Relaxed structures from a DFT study of atomic Cu adsorbed on Al-terminated θ-CuAl2(001) precovered with 2.7 Al per nm²

They can include metastable forms and reference structures, such as a clean host or a free molecule. Learned potentials proposed many of the starting structures, and made any amorphous part.

A slab (Al68Cu25), relaxed in rev-vdW-DF2 with the first 48 atoms held:
93
Lattice="12.0884 0 0 0 12.0884 0 0 0 22.5" pbc="T T F"
Al 3.979 0.957 6
Al 10.023 0.957 6
Al 0.957 2.065 6
Al 7.001 2.065 6
Al 5.088 3.979 6
Al 11.132 3.979 6
Al 2.065 5.088 6
Al 8.11 5.088 6
Al 3.979 7.001 6
Al 10.023 7.001 6
Al 0.957 8.11 6
Al 7.001 8.11 6
Al 5.088 10.023 6
Al 11.132 10.023 6
Al 2.065 11.132 6
Al 8.11 11.132 6
Cu 0 0 7.218
Cu 6.044 0 7.218
Cu 3.022 3.022 7.218
Cu 9.066 3.022 7.218
Cu 0 6.044 7.218
Cu 6.044 6.044 7.218
Cu 3.022 9.066 7.218
Cu 9.066 9.066 7.218
Al 2.065 0.957 8.435
Al 8.11 0.957 8.435
Al 5.088 2.065 8.435
Al 11.132 2.065 8.435
Al 0.957 3.979 8.435
Al 7.001 3.979 8.435
Al 3.979 5.088 8.435
Al 10.023 5.088 8.435
Al 2.065 7.001 8.435
Al 8.11 7.001 8.435
Al 5.088 8.11 8.435
Al 11.132 8.11 8.435
Al 0.957 10.023 8.435
Al 7.001 10.023 8.435
Al 3.979 11.132 8.435
Al 10.023 11.132 8.435
Cu 0 0 9.653
Cu 6.044 0 9.653
Cu 3.022 3.022 9.653
Cu 9.066 3.022 9.653
Cu 0 6.044 9.653
Cu 6.044 6.044 9.653
Cu 3.022 9.066 9.653
Cu 9.066 9.066 9.653
Al 10.005 0.947 10.823
Al 3.969 0.951 10.832
Al 0.932 2.076 10.814
Al 6.999 2.061 10.819
Al 5.068 3.979 10.821
Al 11.129 3.974 10.845
Al 2.073 5.096 10.817
Al 8.14 5.119 10.806
Al 0.959 8.122 10.835
Al 6.995 8.124 10.836
Al 11.129 10.021 10.832
Al 2.081 11.136 10.824
Al 8.089 11.129 10.832
Al 3.979 7.001 10.852
Al 10.013 7.01 10.854
Al 5.106 10.034 10.894
Cu 6.023 0.051 12.09
Cu 2.997 3.015 12.126
Cu 9.076 3.021 12.062
Cu 6.033 6.055 12.059
Cu 12.084 6.051 12.136
Cu 9.068 9.083 12.147
Cu 12.065 12.077 12.116
Cu 3.062 9.059 12.155
Al 6.937 3.949 13
Al 2.059 0.904 13.089
Al 0.892 3.919 13.082
Al 2.131 6.926 13.091
Al 11.195 8.177 13.113
Al 0.974 10.017 13.135
Al 9.925 11.232 13.07
Al 5.008 2.096 13.187
Al 10.037 5.155 13.177
Al 5.178 8.211 13.209
Al 8.05 0.996 13.31
Al 11.154 1.984 13.251
Al 3.949 5.007 13.264
Al 8.046 7.129 13.264
Al 7.103 10.128 13.303
Al 3.932 11.119 13.284
Al 9.223 2.981 14.728
Al 5.9 6.068 14.721
Cu 8.175 5.192 14.822
Al 5.949 12.08 14.785
Al 6.588 2.667 15.336

A slab (Al68Cu25), relaxed in rev-vdW-DF2 with the first 48 atoms held:
93
Lattice="12.0884 0 0 0 12.0884 0 0 0 22.5" pbc="T T F"
Al 3.979 0.957 6
Al 10.023 0.957 6
Al 0.957 2.065 6
Al 7.001 2.065 6
Al 5.088 3.979 6
Al 11.132 3.979 6
Al 2.065 5.088 6
Al 8.11 5.088 6
Al 3.979 7.001 6
Al 10.023 7.001 6
Al 0.957 8.11 6
Al 7.001 8.11 6
Al 5.088 10.023 6
Al 11.132 10.023 6
Al 2.065 11.132 6
Al 8.11 11.132 6
Cu 0 0 7.218
Cu 6.044 0 7.218
Cu 3.022 3.022 7.218
Cu 9.066 3.022 7.218
Cu 0 6.044 7.218
Cu 6.044 6.044 7.218
Cu 3.022 9.066 7.218
Cu 9.066 9.066 7.218
Al 2.065 0.957 8.435
Al 8.11 0.957 8.435
Al 5.088 2.065 8.435
Al 11.132 2.065 8.435
Al 0.957 3.979 8.435
Al 7.001 3.979 8.435
Al 3.979 5.088 8.435
Al 10.023 5.088 8.435
Al 2.065 7.001 8.435
Al 8.11 7.001 8.435
Al 5.088 8.11 8.435
Al 11.132 8.11 8.435
Al 0.957 10.023 8.435
Al 7.001 10.023 8.435
Al 3.979 11.132 8.435
Al 10.023 11.132 8.435
Cu 0 0 9.653
Cu 6.044 0 9.653
Cu 3.022 3.022 9.653
Cu 9.066 3.022 9.653
Cu 0 6.044 9.653
Cu 6.044 6.044 9.653
Cu 3.022 9.066 9.653
Cu 9.066 9.066 9.653
Al 9.994 0.937 10.797
Al 3.947 0.968 10.788
Al 7.001 2.041 10.814
Al 0.942 2.066 10.807
Al 5.074 3.979 10.801
Al 11.13 3.963 10.833
Al 2.097 5.137 10.786
Al 8.162 5.121 10.808
Al 10.036 7.002 10.83
Al 0.976 8.114 10.843
Al 11.133 9.996 10.819
Al 2.052 11.138 10.806
Al 8.078 11.116 10.808
Al 4.021 7.041 10.86
Al 7 8.102 10.866
Al 5.108 10.011 10.9
Cu 6.004 0.022 12.099
Cu 9.091 2.996 12.055
Cu 2.966 3.106 12.116
Cu 0.019 6.031 12.129
Cu 6.081 6.015 12.067
Cu 9.059 9.043 12.128
Cu 12.04 12.079 12.113
Cu 3.08 9.144 12.255
Al 6.998 3.894 12.963
Al 4.989 2.146 13.116
Al 0.792 3.92 13.057
Al 2.151 6.908 13.081
Al 0.822 9.909 13.085
Al 9.955 11.21 13.063
Al 10.03 5.148 13.223
Al 11.081 8.035 13.186
Al 3.401 11.668 13.192
Al 4.053 5.007 13.31
Al 8.099 7.031 13.277
Al 8.036 1.034 13.361
Al 1.592 1.403 13.432
Al 10.963 1.889 13.373
Al 7.42 10.264 13.443
Al 4.925 7.696 13.537
Cu 5.078 10.067 13.597
Al 5.807 0.071 14.732
Al 9.068 3.178 14.762
Al 6.25 5.718 14.837
Al 6.421 2.777 15.348

A slab (Al68Cu25), relaxed in rev-vdW-DF2 with the first 48 atoms held:
93
Lattice="12.0884 0 0 0 12.0884 0 0 0 22.5" pbc="T T F"
Al 3.979 0.957 6
Al 10.023 0.957 6
Al 0.957 2.065 6
Al 7.001 2.065 6
Al 5.088 3.979 6
Al 11.132 3.979 6
Al 2.065 5.088 6
Al 8.11 5.088 6
Al 3.979 7.001 6
Al 10.023 7.001 6
Al 0.957 8.11 6
Al 7.001 8.11 6
Al 5.088 10.023 6
Al 11.132 10.023 6
Al 2.065 11.132 6
Al 8.11 11.132 6
Cu 0 0 7.218
Cu 6.044 0 7.218
Cu 3.022 3.022 7.218
Cu 9.066 3.022 7.218
Cu 0 6.044 7.218
Cu 6.044 6.044 7.218
Cu 3.022 9.066 7.218
Cu 9.066 9.066 7.218
Al 2.065 0.957 8.435
Al 8.11 0.957 8.435
Al 5.088 2.065 8.435
Al 11.132 2.065 8.435
Al 0.957 3.979 8.435
Al 7.001 3.979 8.435
Al 3.979 5.088 8.435
Al 10.023 5.088 8.435
Al 2.065 7.001 8.435
Al 8.11 7.001 8.435
Al 5.088 8.11 8.435
Al 11.132 8.11 8.435
Al 0.957 10.023 8.435
Al 7.001 10.023 8.435
Al 3.979 11.132 8.435
Al 10.023 11.132 8.435
Cu 0 0 9.653
Cu 6.044 0 9.653
Cu 3.022 3.022 9.653
Cu 9.066 3.022 9.653
Cu 0 6.044 9.653
Cu 6.044 6.044 9.653
Cu 3.022 9.066 9.653
Cu 9.066 9.066 9.653
Al 8.123 5.122 10.721
Al 3.971 0.929 10.817
Al 10.008 0.951 10.787
Al 7.003 2.049 10.8
Al 0.938 2.083 10.818
Al 5.063 3.977 10.805
Al 2.038 5.079 10.808
Al 3.952 6.967 10.813
Al 10.027 7.032 10.766
Al 0.937 8.115 10.828
Al 11.13 10.031 10.827
Al 2.081 11.128 10.809
Al 8.095 11.128 10.836
Al 11.144 3.975 10.903
Al 7.004 8.099 10.874
Al 5.118 10.015 10.855
Cu 0.003 0.002 12.108
Cu 6.051 0.024 12.085
Cu 3.021 2.974 12.114
Cu 9.082 3.039 12.064
Cu 6.012 6.048 12.101
Cu 3.033 9.046 12.133
Cu 11.97 6.022 12.214
Cu 9.046 9.088 12.179
Al 6.9 3.863 12.897
Al 2.122 0.835 13.062
Al 9.381 5.735 13.082
Al 2.078 6.919 13.082
Al 5.071 8.17 13.133
Al 11.244 8.262 13.081
Al 9.938 11.226 13.076
Al 4.978 2.008 13.187
Al 1.191 4.021 13.249
Al 1.039 10.082 13.182
Al 10.969 1.764 13.337
Al 3.938 5.017 13.263
Al 7.042 10.172 13.324
Al 4.007 11.055 13.325
Al 8.052 1.046 13.357
Cu 10.982 4.11 13.691
Al 7.598 7.554 13.698
Al 8.948 3.317 14.704
Al 5.965 0.037 14.842
Al 6.091 5.645 14.794
Al 6.397 2.798 15.355

A slab (Al68Cu25), relaxed in rev-vdW-DF2 with the first 48 atoms held:
93
Lattice="12.0884 0 0 0 12.0884 0 0 0 22.5" pbc="T T F"
Al 3.979 0.957 6
Al 10.023 0.957 6
Al 0.957 2.065 6
Al 7.001 2.065 6
Al 5.088 3.979 6
Al 11.132 3.979 6
Al 2.065 5.088 6
Al 8.11 5.088 6
Al 3.979 7.001 6
Al 10.023 7.001 6
Al 0.957 8.11 6
Al 7.001 8.11 6
Al 5.088 10.023 6
Al 11.132 10.023 6
Al 2.065 11.132 6
Al 8.11 11.132 6
Cu 0 0 7.218
Cu 6.044 0 7.218
Cu 3.022 3.022 7.218
Cu 9.066 3.022 7.218
Cu 0 6.044 7.218
Cu 6.044 6.044 7.218
Cu 3.022 9.066 7.218
Cu 9.066 9.066 7.218
Al 2.065 0.957 8.435
Al 8.11 0.957 8.435
Al 5.088 2.065 8.435
Al 11.132 2.065 8.435
Al 0.957 3.979 8.435
Al 7.001 3.979 8.435
Al 3.979 5.088 8.435
Al 10.023 5.088 8.435
Al 2.065 7.001 8.435
Al 8.11 7.001 8.435
Al 5.088 8.11 8.435
Al 11.132 8.11 8.435
Al 0.957 10.023 8.435
Al 7.001 10.023 8.435
Al 3.979 11.132 8.435
Al 10.023 11.132 8.435
Cu 0 0 9.653
Cu 6.044 0 9.653
Cu 3.022 3.022 9.653
Cu 9.066 3.022 9.653
Cu 0 6.044 9.653
Cu 6.044 6.044 9.653
Cu 3.022 9.066 9.653
Cu 9.066 9.066 9.653
Al 2.071 5.088 10.689
Al 3.974 0.973 10.809
Al 10.015 0.967 10.834
Al 0.948 2.065 10.787
Al 6.973 2.095 10.792
Al 11.129 3.973 10.827
Al 8.144 5.128 10.798
Al 10.041 6.992 10.816
Al 0.968 8.115 10.829
Al 11.138 10.016 10.808
Al 8.119 11.144 10.818
Al 2.098 11.167 10.784
Al 5.034 4.027 10.871
Al 3.96 7.001 10.92
Al 7.008 8.113 10.866
Al 5.12 10.024 10.863
Cu 6.07 0.031 12.05
Cu 12.058 0.01 12.126
Cu 9.054 3.03 12.05
Cu 6.037 6.061 12.117
Cu 3.06 9.135 12.13
Cu 9.082 9.095 12.136
Cu 2.993 3.059 12.206
Cu 0.105 6.012 12.178
Al 7.019 3.98 13.024
Al 2.118 0.859 13.067
Al 5.025 1.965 13.144
Al 0.655 3.618 13.072
Cu 2.432 5.346 13.082
Al 11.126 8.106 13.12
Al 0.932 10.084 13.098
Al 9.928 11.207 13.07
Al 8.283 7.009 13.17
Al 5.16 8.228 13.179
Al 8.059 1.033 13.305
Al 10.129 5.069 13.259
Al 7.093 10.118 13.282
Al 4.044 11.115 13.308
Al 10.839 1.803 13.455
Al 1.748 7.559 13.54
Al 4.523 4.535 13.909
Al 6.038 0.004 14.815
Al 8.976 3.211 14.804
Al 6.309 6.298 14.765
Al 6.337 2.76 15.387
